Relaxed structures from a DFT study of these cases:
- a single Rh adatom on bare ZrN(100)
- a 2-atom Rh cluster on bare ZrN(100)
- a 3-atom Rh cluster on bare ZrN(100)
- a 4-atom Rh cluster on bare ZrN(100)
- a 5-atom Rh cluster on bare ZrN(100)
- a 6-atom Rh cluster on bare ZrN(100)

They can include metastable forms and reference structures, such as a clean host or a free molecule. Learned potentials proposed many of the starting structures, and made any amorphous part.

A slab (N52RhZr52), relaxed in r2SCAN+rVV10 with the first 52 atoms held:
105
Lattice="11.6696 0 0 0 11.6696 0 0 0 25.4" pbc="T T F"
N 0 0 2
Zr 2.244 0.449 2
N 4.488 0.898 2
Zr 6.732 1.346 2
N 8.977 1.795 2
Zr 11.221 2.244 2
N 1.795 2.693 2
Zr 4.04 3.142 2
N 6.284 3.591 2
Zr 8.528 4.04 2
N 10.772 4.488 2
Zr 1.346 4.937 2
N 3.591 5.386 2
Zr 5.835 5.835 2
N 8.079 6.284 2
Zr 10.323 6.732 2
N 0.898 7.181 2
Zr 3.142 7.63 2
N 5.386 8.079 2
Zr 7.63 8.528 2
N 9.874 8.977 2
Zr 0.449 9.425 2
N 2.693 9.874 2
Zr 4.937 10.323 2
N 7.181 10.772 2
Zr 9.425 11.221 2
Zr 0 0 4.289
N 2.244 0.449 4.289
Zr 4.488 0.898 4.289
N 6.732 1.346 4.289
Zr 8.977 1.795 4.289
N 11.221 2.244 4.289
Zr 1.795 2.693 4.289
N 4.04 3.142 4.289
Zr 6.284 3.591 4.289
N 8.528 4.04 4.289
Zr 10.772 4.488 4.289
N 1.346 4.937 4.289
Zr 3.591 5.386 4.289
N 5.835 5.835 4.289
Zr 8.079 6.284 4.289
N 10.323 6.732 4.289
Zr 0.898 7.181 4.289
N 3.142 7.63 4.289
Zr 5.386 8.079 4.289
N 7.63 8.528 4.289
Zr 9.874 8.977 4.289
N 0.449 9.425 4.289
Zr 2.693 9.874 4.289
N 4.937 10.323 4.289
Zr 7.181 10.772 4.289
N 9.425 11.221 4.289
Zr 8.528 4.04 6.541
N 11.667 0.004 6.607
Zr 2.245 0.448 6.58
N 4.493 0.901 6.607
Zr 6.736 1.353 6.577
Zr 11.214 2.248 6.577
N 1.792 2.692 6.606
Zr 4.038 3.141 6.575
Zr 1.348 4.938 6.575
N 3.594 5.386 6.606
Zr 5.841 5.831 6.577
Zr 10.319 6.726 6.577
N 0.893 7.178 6.607
Zr 3.141 7.631 6.58
N 5.389 8.075 6.607
Zr 7.63 8.529 6.575
N 9.875 8.973 6.606
Zr 0.45 9.427 6.58
N 2.693 9.874 6.602
Zr 4.936 10.322 6.58
N 7.181 10.776 6.606
Zr 9.426 11.22 6.575
N 8.977 1.797 6.658
N 6.285 3.59 6.658
N 10.771 4.489 6.658
N 8.079 6.282 6.658
N 8.528 4.04 8.67
Zr 4.485 0.888 8.776
Zr 1.805 2.688 8.774
Zr 3.582 5.391 8.774
Zr 0.901 7.191 8.776
Zr 5.377 8.082 8.777
Zr 9.879 8.986 8.774
Zr 2.693 9.874 8.777
Zr 7.177 10.763 8.774
Zr 0.009 11.666 8.776
N 2.242 0.447 8.928
N 6.726 1.335 8.884
Zr 8.979 1.773 8.861
N 11.232 2.237 8.884
N 4.053 3.144 8.925
Zr 6.261 3.588 8.861
Zr 10.794 4.491 8.861
N 1.333 4.935 8.925
N 5.823 5.842 8.884
Zr 8.076 6.306 8.861
N 10.33 6.744 8.884
N 3.144 7.632 8.928
N 7.632 8.514 8.925
N 0.451 9.424 8.928
N 4.935 10.325 8.928
N 9.423 11.235 8.925
Rh 8.528 4.04 10.616

A slab (N52RhZr52), relaxed in RPBE with the first 52 atoms held:
105
Lattice="11.6696 0 0 0 11.6696 0 0 0 25.4" pbc="T T F"
N 0 0 2
Zr 2.244 0.449 2
N 4.488 0.898 2
Zr 6.732 1.346 2
N 8.977 1.795 2
Zr 11.221 2.244 2
N 1.795 2.693 2
Zr 4.04 3.142 2
N 6.284 3.591 2
Zr 8.528 4.04 2
N 10.772 4.488 2
Zr 1.346 4.937 2
N 3.591 5.386 2
Zr 5.835 5.835 2
N 8.079 6.284 2
Zr 10.323 6.732 2
N 0.898 7.181 2
Zr 3.142 7.63 2
N 5.386 8.079 2
Zr 7.63 8.528 2
N 9.874 8.977 2
Zr 0.449 9.425 2
N 2.693 9.874 2
Zr 4.937 10.323 2
N 7.181 10.772 2
Zr 9.425 11.221 2
Zr 0 0 4.289
N 2.244 0.449 4.289
Zr 4.488 0.898 4.289
N 6.732 1.346 4.289
Zr 8.977 1.795 4.289
N 11.221 2.244 4.289
Zr 1.795 2.693 4.289
N 4.04 3.142 4.289
Zr 6.284 3.591 4.289
N 8.528 4.04 4.289
Zr 10.772 4.488 4.289
N 1.346 4.937 4.289
Zr 3.591 5.386 4.289
N 5.835 5.835 4.289
Zr 8.079 6.284 4.289
N 10.323 6.732 4.289
Zr 0.898 7.181 4.289
N 3.142 7.63 4.289
Zr 5.386 8.079 4.289
N 7.63 8.528 4.289
Zr 9.874 8.977 4.289
N 0.449 9.425 4.289
Zr 2.693 9.874 4.289
N 4.937 10.323 4.289
Zr 7.181 10.772 4.289
N 9.425 11.221 4.289
N 11.667 0.004 6.637
Zr 2.245 0.448 6.62
N 4.492 0.9 6.637
Zr 6.736 1.352 6.619
Zr 11.216 2.248 6.619
N 1.793 2.693 6.636
Zr 4.039 3.141 6.614
Zr 8.528 4.04 6.582
Zr 1.347 4.938 6.614
N 3.593 5.386 6.636
Zr 5.84 5.832 6.619
Zr 10.32 6.727 6.619
N 0.894 7.179 6.637
Zr 3.141 7.631 6.62
N 5.388 8.075 6.637
Zr 7.63 8.529 6.614
N 9.874 8.974 6.636
Zr 0.45 9.426 6.62
N 2.693 9.874 6.633
Zr 4.936 10.322 6.62
N 7.181 10.774 6.636
Zr 9.426 11.22 6.614
N 8.977 1.798 6.689
N 6.286 3.59 6.689
N 10.769 4.489 6.689
N 8.079 6.281 6.689
N 8.528 4.04 8.749
Zr 4.484 0.887 8.833
Zr 1.805 2.688 8.83
Zr 3.581 5.391 8.83
Zr 0.902 7.192 8.833
Zr 5.376 8.083 8.833
Zr 9.88 8.986 8.83
Zr 2.693 9.874 8.835
Zr 7.176 10.762 8.83
Zr 0.01 11.665 8.833
Zr 8.98 1.772 8.919
Zr 6.261 3.587 8.919
Zr 10.795 4.492 8.92
Zr 8.076 6.307 8.92
N 2.243 0.447 9.008
N 6.725 1.334 8.965
N 11.234 2.236 8.965
N 4.051 3.144 9.007
N 1.335 4.935 9.007
N 5.822 5.843 8.965
N 10.331 6.745 8.965
N 3.143 7.632 9.008
N 7.632 8.517 9.007
N 0.45 9.424 9.008
N 4.936 10.325 9.008
N 9.423 11.232 9.007
Rh 8.528 4.04 10.726

A slab (N52RhZr52), relaxed in PBEsol with the first 52 atoms held:
105
Lattice="11.6696 0 0 0 11.6696 0 0 0 25.4" pbc="T T F"
N 0 0 2
Zr 2.244 0.449 2
N 4.488 0.898 2
Zr 6.732 1.346 2
N 8.977 1.795 2
Zr 11.221 2.244 2
N 1.795 2.693 2
Zr 4.04 3.142 2
N 6.284 3.591 2
Zr 8.528 4.04 2
N 10.772 4.488 2
Zr 1.346 4.937 2
N 3.591 5.386 2
Zr 5.835 5.835 2
N 8.079 6.284 2
Zr 10.323 6.732 2
N 0.898 7.181 2
Zr 3.142 7.63 2
N 5.386 8.079 2
Zr 7.63 8.528 2
N 9.874 8.977 2
Zr 0.449 9.425 2
N 2.693 9.874 2
Zr 4.937 10.323 2
N 7.181 10.772 2
Zr 9.425 11.221 2
Zr 0 0 4.289
N 2.244 0.449 4.289
Zr 4.488 0.898 4.289
N 6.732 1.346 4.289
Zr 8.977 1.795 4.289
N 11.221 2.244 4.289
Zr 1.795 2.693 4.289
N 4.04 3.142 4.289
Zr 6.284 3.591 4.289
N 8.528 4.04 4.289
Zr 10.772 4.488 4.289
N 1.346 4.937 4.289
Zr 3.591 5.386 4.289
N 5.835 5.835 4.289
Zr 8.079 6.284 4.289
N 10.323 6.732 4.289
Zr 0.898 7.181 4.289
N 3.142 7.63 4.289
Zr 5.386 8.079 4.289
N 7.63 8.528 4.289
Zr 9.874 8.977 4.289
N 0.449 9.425 4.289
Zr 2.693 9.874 4.289
N 4.937 10.323 4.289
Zr 7.181 10.772 4.289
N 9.425 11.221 4.289
Zr 8.528 4.04 6.521
N 11.667 0.003 6.58
Zr 2.245 0.448 6.555
N 4.492 0.9 6.58
Zr 6.736 1.353 6.555
N 8.977 1.796 6.626
Zr 11.215 2.248 6.555
N 1.792 2.692 6.579
Zr 4.038 3.141 6.55
N 6.284 3.59 6.626
N 10.771 4.489 6.626
Zr 1.348 4.938 6.55
N 3.594 5.386 6.579
Zr 5.841 5.831 6.555
N 8.079 6.283 6.626
Zr 10.32 6.726 6.555
N 0.894 7.179 6.58
Zr 3.141 7.631 6.555
N 5.389 8.075 6.58
Zr 7.63 8.529 6.55
N 9.875 8.974 6.579
Zr 0.45 9.426 6.555
N 2.693 9.874 6.576
Zr 4.936 10.322 6.555
N 7.181 10.775 6.579
Zr 9.426 11.219 6.55
N 8.528 4.04 8.639
Zr 4.484 0.888 8.729
Zr 1.804 2.688 8.727
Zr 3.582 5.391 8.727
Zr 0.901 7.191 8.729
Zr 5.376 8.083 8.729
Zr 9.879 8.986 8.727
Zr 2.693 9.874 8.731
Zr 7.176 10.763 8.727
Zr 0.01 11.666 8.729
Zr 8.98 1.772 8.808
Zr 6.26 3.587 8.808
Zr 10.795 4.491 8.808
Zr 8.076 6.307 8.808
N 2.242 0.447 8.884
N 6.725 1.334 8.85
N 11.233 2.236 8.85
N 4.052 3.144 8.883
N 1.334 4.935 8.883
N 5.822 5.843 8.85
N 10.331 6.745 8.85
N 3.144 7.632 8.884
N 7.632 8.515 8.883
N 0.451 9.423 8.884
N 4.935 10.325 8.884
N 9.423 11.233 8.883
Rh 8.528 4.04 10.561

A slab (N52Rh2Zr52, net moment 0.5 μB), relaxed in r2SCAN+rVV10 with the first 52 atoms held:
106
Lattice="11.6696 0 0 0 11.6696 0 0 0 25.4" pbc="T T F"
N 0 0 2
Zr 2.244 0.449 2
N 4.488 0.898 2
Zr 6.732 1.346 2
N 8.977 1.795 2
Zr 11.221 2.244 2
N 1.795 2.693 2
Zr 4.04 3.142 2
N 6.284 3.591 2
Zr 8.528 4.04 2
N 10.772 4.488 2
Zr 1.346 4.937 2
N 3.591 5.386 2
Zr 5.835 5.835 2
N 8.079 6.284 2
Zr 10.323 6.732 2
N 0.898 7.181 2
Zr 3.142 7.63 2
N 5.386 8.079 2
Zr 7.63 8.528 2
N 9.874 8.977 2
Zr 0.449 9.425 2
N 2.693 9.874 2
Zr 4.937 10.323 2
N 7.181 10.772 2
Zr 9.425 11.221 2
Zr 0 0 4.289
N 2.244 0.449 4.289
Zr 4.488 0.898 4.289
N 6.732 1.346 4.289
Zr 8.977 1.795 4.289
N 11.221 2.244 4.289
Zr 1.795 2.693 4.289
N 4.04 3.142 4.289
Zr 6.284 3.591 4.289
N 8.528 4.04 4.289
Zr 10.772 4.488 4.289
N 1.346 4.937 4.289
Zr 3.591 5.386 4.289
N 5.835 5.835 4.289
Zr 8.079 6.284 4.289
N 10.323 6.732 4.289
Zr 0.898 7.181 4.289
N 3.142 7.63 4.289
Zr 5.386 8.079 4.289
N 7.63 8.528 4.289
Zr 9.874 8.977 4.289
N 0.449 9.425 4.289
Zr 2.693 9.874 4.289
N 4.937 10.323 4.289
Zr 7.181 10.772 4.289
N 9.425 11.221 4.289
N 0.002 0.002 6.617
Zr 2.248 0.456 6.564
Zr 6.716 1.357 6.561
Zr 11.221 2.244 6.569
Zr 4.056 3.132 6.561
Zr 8.524 4.032 6.564
N 10.77 4.486 6.617
Zr 1.349 4.936 6.574
Zr 5.83 5.829 6.564
N 8.076 6.279 6.608
Zr 10.325 6.738 6.581
N 0.901 7.175 6.603
Zr 3.139 7.628 6.575
N 5.386 8.079 6.62
Zr 7.633 8.53 6.575
N 9.871 8.983 6.603
Zr 0.446 9.421 6.581
N 2.696 9.879 6.608
Zr 4.942 10.329 6.564
Zr 9.424 11.222 6.574
N 4.484 0.89 6.668
N 8.975 1.795 6.656
N 1.797 2.693 6.656
N 6.288 3.598 6.668
N 3.591 5.382 6.653
N 7.18 10.776 6.653
N 6.773 1.322 8.682
N 3.999 3.166 8.681
Zr 10.768 4.501 8.778
Zr 8.091 6.308 8.772
Zr 0.888 7.186 8.778
Zr 5.386 8.079 8.778
Zr 9.884 8.972 8.778
Zr 2.681 9.85 8.772
Zr 0.004 11.657 8.778
N 2.25 0.434 8.878
Zr 4.464 0.864 8.939
Zr 8.998 1.785 8.856
N 11.221 2.244 8.928
Zr 1.774 2.703 8.856
Zr 6.308 3.625 8.94
N 8.522 4.054 8.878
N 1.339 4.942 8.89
Zr 3.574 5.401 8.857
N 5.848 5.835 8.878
N 10.326 6.731 8.935
N 3.143 7.621 8.934
N 7.629 8.537 8.934
N 0.446 9.427 8.935
N 4.924 10.323 8.878
Zr 7.198 10.756 8.856
N 9.433 11.216 8.89
Rh 6.521 1.485 10.633
Rh 4.247 3.008 10.633

A slab (N52Rh2Zr52), relaxed in r2SCAN+rVV10 with the first 52 atoms held:
106
Lattice="11.6696 0 0 0 11.6696 0 0 0 25.4" pbc="T T F"
N 0 0 2
Zr 2.244 0.449 2
N 4.488 0.898 2
Zr 6.732 1.346 2
N 8.977 1.795 2
Zr 11.221 2.244 2
N 1.795 2.693 2
Zr 4.04 3.142 2
N 6.284 3.591 2
Zr 8.528 4.04 2
N 10.772 4.488 2
Zr 1.346 4.937 2
N 3.591 5.386 2
Zr 5.835 5.835 2
N 8.079 6.284 2
Zr 10.323 6.732 2
N 0.898 7.181 2
Zr 3.142 7.63 2
N 5.386 8.079 2
Zr 7.63 8.528 2
N 9.874 8.977 2
Zr 0.449 9.425 2
N 2.693 9.874 2
Zr 4.937 10.323 2
N 7.181 10.772 2
Zr 9.425 11.221 2
Zr 0 0 4.289
N 2.244 0.449 4.289
Zr 4.488 0.898 4.289
N 6.732 1.346 4.289
Zr 8.977 1.795 4.289
N 11.221 2.244 4.289
Zr 1.795 2.693 4.289
N 4.04 3.142 4.289
Zr 6.284 3.591 4.289
N 8.528 4.04 4.289
Zr 10.772 4.488 4.289
N 1.346 4.937 4.289
Zr 3.591 5.386 4.289
N 5.835 5.835 4.289
Zr 8.079 6.284 4.289
N 10.323 6.732 4.289
Zr 0.898 7.181 4.289
N 3.142 7.63 4.289
Zr 5.386 8.079 4.289
N 7.63 8.528 4.289
Zr 9.874 8.977 4.289
N 0.449 9.425 4.289
Zr 2.693 9.874 4.289
N 4.937 10.323 4.289
Zr 7.181 10.772 4.289
N 9.425 11.221 4.289
N 0.001 0.008 6.646
Zr 2.238 0.479 6.561
N 4.481 0.904 6.645
Zr 6.729 1.346 6.583
N 8.991 1.804 6.619
Zr 11.256 2.259 6.568
N 1.799 2.681 6.611
Zr 4.003 3.138 6.567
N 6.272 3.589 6.623
Zr 8.533 4.039 6.573
Zr 1.354 4.91 6.58
Zr 5.833 5.835 6.578
N 8.085 6.283 6.611
Zr 10.329 6.733 6.569
N 0.897 7.185 6.649
Zr 3.136 7.618 6.563
N 5.375 8.077 6.608
Zr 7.627 8.533 6.583
N 9.877 8.973 6.608
Zr 0.447 9.428 6.571
N 2.693 9.877 6.635
Zr 4.944 10.327 6.58
N 7.179 10.775 6.596
Zr 9.42 11.223 6.585
N 10.772 4.489 6.679
N 3.592 5.384 6.68
N 1.325 5.009 8.677
N 2.251 0.4 8.82
Zr 4.512 0.892 8.823
Zr 8.96 1.785 8.781
N 11.192 2.237 8.809
N 4.08 3.151 8.791
Zr 6.298 3.591 8.78
Zr 8.07 6.293 8.775
Zr 5.397 8.092 8.776
Zr 9.854 8.995 8.776
Zr 2.701 9.88 8.785
Zr 7.181 10.778 8.78
Zr 11.653 11.657 8.814
N 6.721 1.358 8.934
N 8.553 4.05 8.917
Zr 10.777 4.496 8.89
Zr 3.584 5.385 8.902
N 5.811 5.831 8.922
N 10.312 6.744 8.872
Zr 0.888 7.214 8.863
N 3.147 7.639 8.861
N 7.63 8.528 8.934
N 0.452 9.435 8.92
N 4.928 10.322 8.928
N 9.426 11.237 8.937
Zr 1.815 2.609 9.184
Rh 1.419 4.761 10.614
Rh 1.963 2.408 11.499

A slab (N52Rh2Zr52, net moment 2.1 μB), relaxed in r2SCAN+rVV10 with the first 52 atoms held:
106
Lattice="11.6696 0 0 0 11.6696 0 0 0 25.4" pbc="T T F"
N 0 0 2
Zr 2.244 0.449 2
N 4.488 0.898 2
Zr 6.732 1.346 2
N 8.977 1.795 2
Zr 11.221 2.244 2
N 1.795 2.693 2
Zr 4.04 3.142 2
N 6.284 3.591 2
Zr 8.528 4.04 2
N 10.772 4.488 2
Zr 1.346 4.937 2
N 3.591 5.386 2
Zr 5.835 5.835 2
N 8.079 6.284 2
Zr 10.323 6.732 2
N 0.898 7.181 2
Zr 3.142 7.63 2
N 5.386 8.079 2
Zr 7.63 8.528 2
N 9.874 8.977 2
Zr 0.449 9.425 2
N 2.693 9.874 2
Zr 4.937 10.323 2
N 7.181 10.772 2
Zr 9.425 11.221 2
Zr 0 0 4.289
N 2.244 0.449 4.289
Zr 4.488 0.898 4.289
N 6.732 1.346 4.289
Zr 8.977 1.795 4.289
N 11.221 2.244 4.289
Zr 1.795 2.693 4.289
N 4.04 3.142 4.289
Zr 6.284 3.591 4.289
N 8.528 4.04 4.289
Zr 10.772 4.488 4.289
N 1.346 4.937 4.289
Zr 3.591 5.386 4.289
N 5.835 5.835 4.289
Zr 8.079 6.284 4.289
N 10.323 6.732 4.289
Zr 0.898 7.181 4.289
N 3.142 7.63 4.289
Zr 5.386 8.079 4.289
N 7.63 8.528 4.289
Zr 9.874 8.977 4.289
N 0.449 9.425 4.289
Zr 2.693 9.874 4.289
N 4.937 10.323 4.289
Zr 7.181 10.772 4.289
N 9.425 11.221 4.289
Zr 7.63 8.528 6.541
Zr 2.243 0.449 6.583
N 4.492 0.891 6.61
Zr 6.733 1.348 6.574
N 8.977 1.79 6.612
Zr 11.221 2.246 6.583
N 1.795 2.693 6.602
Zr 4.039 3.14 6.583
N 6.283 3.596 6.612
Zr 8.527 4.039 6.574
N 10.768 4.495 6.61
Zr 1.348 4.937 6.583
N 3.597 5.39 6.61
Zr 5.84 5.841 6.572
Zr 10.316 6.737 6.572
N 0.892 7.181 6.612
Zr 3.141 7.63 6.574
Zr 0.45 9.425 6.574
N 2.698 9.875 6.612
Zr 4.944 10.318 6.572
Zr 9.421 11.214 6.572
N 11.663 11.666 6.61
N 8.081 6.281 6.662
N 5.384 8.077 6.662
N 9.877 8.978 6.662
N 7.179 10.774 6.662
N 7.629 8.528 8.619
Zr 0.006 0.009 8.778
Zr 4.479 0.904 8.778
Zr 8.98 1.803 8.777
Zr 1.796 2.693 8.779
Zr 6.28 3.583 8.777
Zr 10.781 4.482 8.778
Zr 3.584 5.377 8.778
Zr 0.905 7.178 8.777
Zr 2.686 9.878 8.777
N 2.247 0.447 8.93
N 6.737 1.329 8.921
N 11.219 2.242 8.93
N 4.041 3.144 8.93
N 8.524 4.058 8.921
N 1.344 4.939 8.93
N 5.83 5.824 8.872
Zr 8.079 6.288 8.886
N 10.334 6.727 8.871
N 3.16 7.634 8.921
Zr 5.391 8.08 8.885
Zr 9.869 8.976 8.886
N 0.431 9.421 8.921
N 4.926 10.328 8.872
Zr 7.182 10.768 8.885
N 9.431 11.232 8.871
Rh 7.636 8.527 10.632
Rh 7.663 8.522 13.004

A slab (N52Rh2Zr52, net moment 0.4 μB), relaxed in RPBE with the first 52 atoms held:
106
Lattice="11.6696 0 0 0 11.6696 0 0 0 25.4" pbc="T T F"
N 0 0 2
Zr 2.244 0.449 2
N 4.488 0.898 2
Zr 6.732 1.346 2
N 8.977 1.795 2
Zr 11.221 2.244 2
N 1.795 2.693 2
Zr 4.04 3.142 2
N 6.284 3.591 2
Zr 8.528 4.04 2
N 10.772 4.488 2
Zr 1.346 4.937 2
N 3.591 5.386 2
Zr 5.835 5.835 2
N 8.079 6.284 2
Zr 10.323 6.732 2
N 0.898 7.181 2
Zr 3.142 7.63 2
N 5.386 8.079 2
Zr 7.63 8.528 2
N 9.874 8.977 2
Zr 0.449 9.425 2
N 2.693 9.874 2
Zr 4.937 10.323 2
N 7.181 10.772 2
Zr 9.425 11.221 2
Zr 0 0 4.289
N 2.244 0.449 4.289
Zr 4.488 0.898 4.289
N 6.732 1.346 4.289
Zr 8.977 1.795 4.289
N 11.221 2.244 4.289
Zr 1.795 2.693 4.289
N 4.04 3.142 4.289
Zr 6.284 3.591 4.289
N 8.528 4.04 4.289
Zr 10.772 4.488 4.289
N 1.346 4.937 4.289
Zr 3.591 5.386 4.289
N 5.835 5.835 4.289
Zr 8.079 6.284 4.289
N 10.323 6.732 4.289
Zr 0.898 7.181 4.289
N 3.142 7.63 4.289
Zr 5.386 8.079 4.289
N 7.63 8.528 4.289
Zr 9.874 8.977 4.289
N 0.449 9.425 4.289
Zr 2.693 9.874 4.289
N 4.937 10.323 4.289
Zr 7.181 10.772 4.289
N 9.425 11.221 4.289
N 0.002 0.002 6.643
Zr 2.248 0.453 6.603
Zr 6.717 1.356 6.605
Zr 11.221 2.244 6.608
Zr 4.055 3.133 6.605
Zr 8.524 4.036 6.603
N 10.77 4.487 6.643
Zr 1.349 4.936 6.614
Zr 5.832 5.83 6.604
N 8.076 6.281 6.634
Zr 10.325 6.736 6.62
N 0.9 7.176 6.631
Zr 3.14 7.628 6.615
N 5.386 8.079 6.646
Zr 7.632 8.53 6.615
N 9.872 8.982 6.631
Zr 0.447 9.422 6.619
N 2.696 9.877 6.634
Zr 4.94 10.328 6.604
Zr 9.424 11.221 6.614
N 4.486 0.892 6.705
N 8.973 1.796 6.683
N 1.799 2.692 6.683
N 6.286 3.596 6.705
N 3.592 5.38 6.68
N 7.179 10.778 6.68
N 6.768 1.325 8.763
N 4.004 3.163 8.763
Zr 10.769 4.503 8.832
Zr 8.093 6.311 8.825
Zr 0.887 7.186 8.833
Zr 5.386 8.079 8.831
Zr 9.884 8.972 8.833
Zr 2.679 9.847 8.825
Zr 0.003 11.655 8.832
Zr 9.005 1.786 8.907
Zr 1.767 2.702 8.907
Zr 3.57 5.408 8.909
Zr 7.202 10.75 8.909
N 2.247 0.433 8.957
Zr 4.462 0.859 9.004
N 11.221 2.244 9.012
Zr 6.311 3.629 9.004
N 8.525 4.055 8.957
N 1.337 4.943 8.969
N 5.849 5.838 8.956
N 10.327 6.732 9.012
N 3.142 7.624 9.015
N 7.63 8.534 9.015
N 0.445 9.426 9.012
N 4.923 10.32 8.956
N 9.435 11.215 8.97
Rh 6.548 1.464 10.737
Rh 4.222 3.026 10.737

A slab (N52Rh2Zr52), relaxed in PBEsol with the first 52 atoms held:
106
Lattice="11.6696 0 0 0 11.6696 0 0 0 25.4" pbc="T T F"
N 0 0 2
Zr 2.244 0.449 2
N 4.488 0.898 2
Zr 6.732 1.346 2
N 8.977 1.795 2
Zr 11.221 2.244 2
N 1.795 2.693 2
Zr 4.04 3.142 2
N 6.284 3.591 2
Zr 8.528 4.04 2
N 10.772 4.488 2
Zr 1.346 4.937 2
N 3.591 5.386 2
Zr 5.835 5.835 2
N 8.079 6.284 2
Zr 10.323 6.732 2
N 0.898 7.181 2
Zr 3.142 7.63 2
N 5.386 8.079 2
Zr 7.63 8.528 2
N 9.874 8.977 2
Zr 0.449 9.425 2
N 2.693 9.874 2
Zr 4.937 10.323 2
N 7.181 10.772 2
Zr 9.425 11.221 2
Zr 0 0 4.289
N 2.244 0.449 4.289
Zr 4.488 0.898 4.289
N 6.732 1.346 4.289
Zr 8.977 1.795 4.289
N 11.221 2.244 4.289
Zr 1.795 2.693 4.289
N 4.04 3.142 4.289
Zr 6.284 3.591 4.289
N 8.528 4.04 4.289
Zr 10.772 4.488 4.289
N 1.346 4.937 4.289
Zr 3.591 5.386 4.289
N 5.835 5.835 4.289
Zr 8.079 6.284 4.289
N 10.323 6.732 4.289
Zr 0.898 7.181 4.289
N 3.142 7.63 4.289
Zr 5.386 8.079 4.289
N 7.63 8.528 4.289
Zr 9.874 8.977 4.289
N 0.449 9.425 4.289
Zr 2.693 9.874 4.289
N 4.937 10.323 4.289
Zr 7.181 10.772 4.289
N 9.425 11.221 4.289
Zr 2.247 0.455 6.543
Zr 8.525 4.034 6.543
Zr 5.83 5.831 6.544
Zr 4.942 10.327 6.544
N 0.001 0.001 6.586
N 4.484 0.89 6.636
Zr 6.717 1.355 6.552
N 8.975 1.795 6.614
Zr 11.221 2.244 6.55
N 1.797 2.693 6.614
Zr 4.055 3.133 6.552
N 6.288 3.598 6.636
N 10.771 4.488 6.586
Zr 1.349 4.936 6.552
N 3.591 5.383 6.614
N 8.078 6.282 6.578
Zr 10.326 6.736 6.554
N 0.9 7.177 6.575
Zr 3.14 7.627 6.552
N 5.386 8.079 6.588
Zr 7.632 8.53 6.552
N 9.872 8.98 6.575
Zr 0.445 9.422 6.554
N 2.694 9.877 6.578
N 7.181 10.775 6.613
Zr 9.423 11.222 6.552
N 6.785 1.314 8.667
N 3.987 3.175 8.667
Zr 10.769 4.501 8.73
Zr 8.092 6.308 8.724
Zr 0.888 7.185 8.73
Zr 5.386 8.079 8.729
Zr 9.884 8.973 8.73
Zr 2.68 9.85 8.724
Zr 0.003 11.657 8.73
N 2.245 0.431 8.843
Zr 9.006 1.785 8.792
Zr 1.766 2.704 8.792
N 8.527 4.058 8.843
Zr 3.569 5.408 8.794
N 5.85 5.84 8.844
N 4.922 10.318 8.844
Zr 7.202 10.75 8.794
Zr 4.456 0.851 8.877
N 11.221 2.244 8.888
Zr 6.316 3.637 8.877
N 1.336 4.946 8.857
N 10.328 6.732 8.886
N 3.14 7.627 8.889
N 7.632 8.531 8.889
N 0.445 9.426 8.886
N 9.436 11.213 8.857
Rh 6.5 1.496 10.575
Rh 4.271 2.993 10.575

A slab (N52Rh2Zr52, net moment 1.6 μB), relaxed in RPBE with the first 52 atoms held:
106
Lattice="11.6696 0 0 0 11.6696 0 0 0 25.4" pbc="T T F"
N 0 0 2
Zr 2.244 0.449 2
N 4.488 0.898 2
Zr 6.732 1.346 2
N 8.977 1.795 2
Zr 11.221 2.244 2
N 1.795 2.693 2
Zr 4.04 3.142 2
N 6.284 3.591 2
Zr 8.528 4.04 2
N 10.772 4.488 2
Zr 1.346 4.937 2
N 3.591 5.386 2
Zr 5.835 5.835 2
N 8.079 6.284 2
Zr 10.323 6.732 2
N 0.898 7.181 2
Zr 3.142 7.63 2
N 5.386 8.079 2
Zr 7.63 8.528 2
N 9.874 8.977 2
Zr 0.449 9.425 2
N 2.693 9.874 2
Zr 4.937 10.323 2
N 7.181 10.772 2
Zr 9.425 11.221 2
Zr 0 0 4.289
N 2.244 0.449 4.289
Zr 4.488 0.898 4.289
N 6.732 1.346 4.289
Zr 8.977 1.795 4.289
N 11.221 2.244 4.289
Zr 1.795 2.693 4.289
N 4.04 3.142 4.289
Zr 6.284 3.591 4.289
N 8.528 4.04 4.289
Zr 10.772 4.488 4.289
N 1.346 4.937 4.289
Zr 3.591 5.386 4.289
N 5.835 5.835 4.289
Zr 8.079 6.284 4.289
N 10.323 6.732 4.289
Zr 0.898 7.181 4.289
N 3.142 7.63 4.289
Zr 5.386 8.079 4.289
N 7.63 8.528 4.289
Zr 9.874 8.977 4.289
N 0.449 9.425 4.289
Zr 2.693 9.874 4.289
N 4.937 10.323 4.289
Zr 7.181 10.772 4.289
N 9.425 11.221 4.289
Zr 2.242 0.449 6.623
N 4.491 0.892 6.641
Zr 6.733 1.347 6.614
N 8.977 1.791 6.643
Zr 11.221 2.246 6.624
N 1.795 2.693 6.634
Zr 4.039 3.141 6.623
N 6.283 3.595 6.642
Zr 8.527 4.04 6.615
N 10.768 4.494 6.641
Zr 1.348 4.937 6.623
N 3.596 5.389 6.641
Zr 5.839 5.841 6.612
Zr 10.316 6.737 6.613
N 0.893 7.181 6.642
Zr 3.141 7.63 6.614
Zr 7.63 8.527 6.59
Zr 0.448 9.425 6.614
N 2.697 9.875 6.642
Zr 4.942 10.319 6.61
Zr 9.421 11.215 6.61
N 11.664 11.667 6.64
N 8.08 6.282 6.693
N 5.384 8.078 6.69
N 9.876 8.978 6.692
N 7.179 10.774 6.691
N 7.628 8.526 8.695
Zr 0.007 0.01 8.834
Zr 4.479 0.905 8.835
Zr 8.98 1.802 8.834
Zr 1.795 2.693 8.838
Zr 6.279 3.583 8.834
Zr 10.781 4.481 8.835
Zr 3.583 5.377 8.835
Zr 0.904 7.178 8.834
Zr 2.685 9.878 8.832
N 5.828 5.822 8.948
N 10.336 6.726 8.948
Zr 5.388 8.08 8.947
N 4.922 10.331 8.94
Zr 7.181 10.77 8.947
N 9.433 11.236 8.94
N 2.247 0.447 9.009
N 6.736 1.331 9.003
N 11.219 2.242 9.009
N 4.041 3.145 9.009
N 8.523 4.053 9.003
N 1.344 4.939 9.009
Zr 8.078 6.29 8.954
N 3.155 7.635 9.002
Zr 9.87 8.977 8.951
N 0.434 9.422 9.002
Rh 7.632 8.548 10.738
Rh 7.629 8.644 13.084
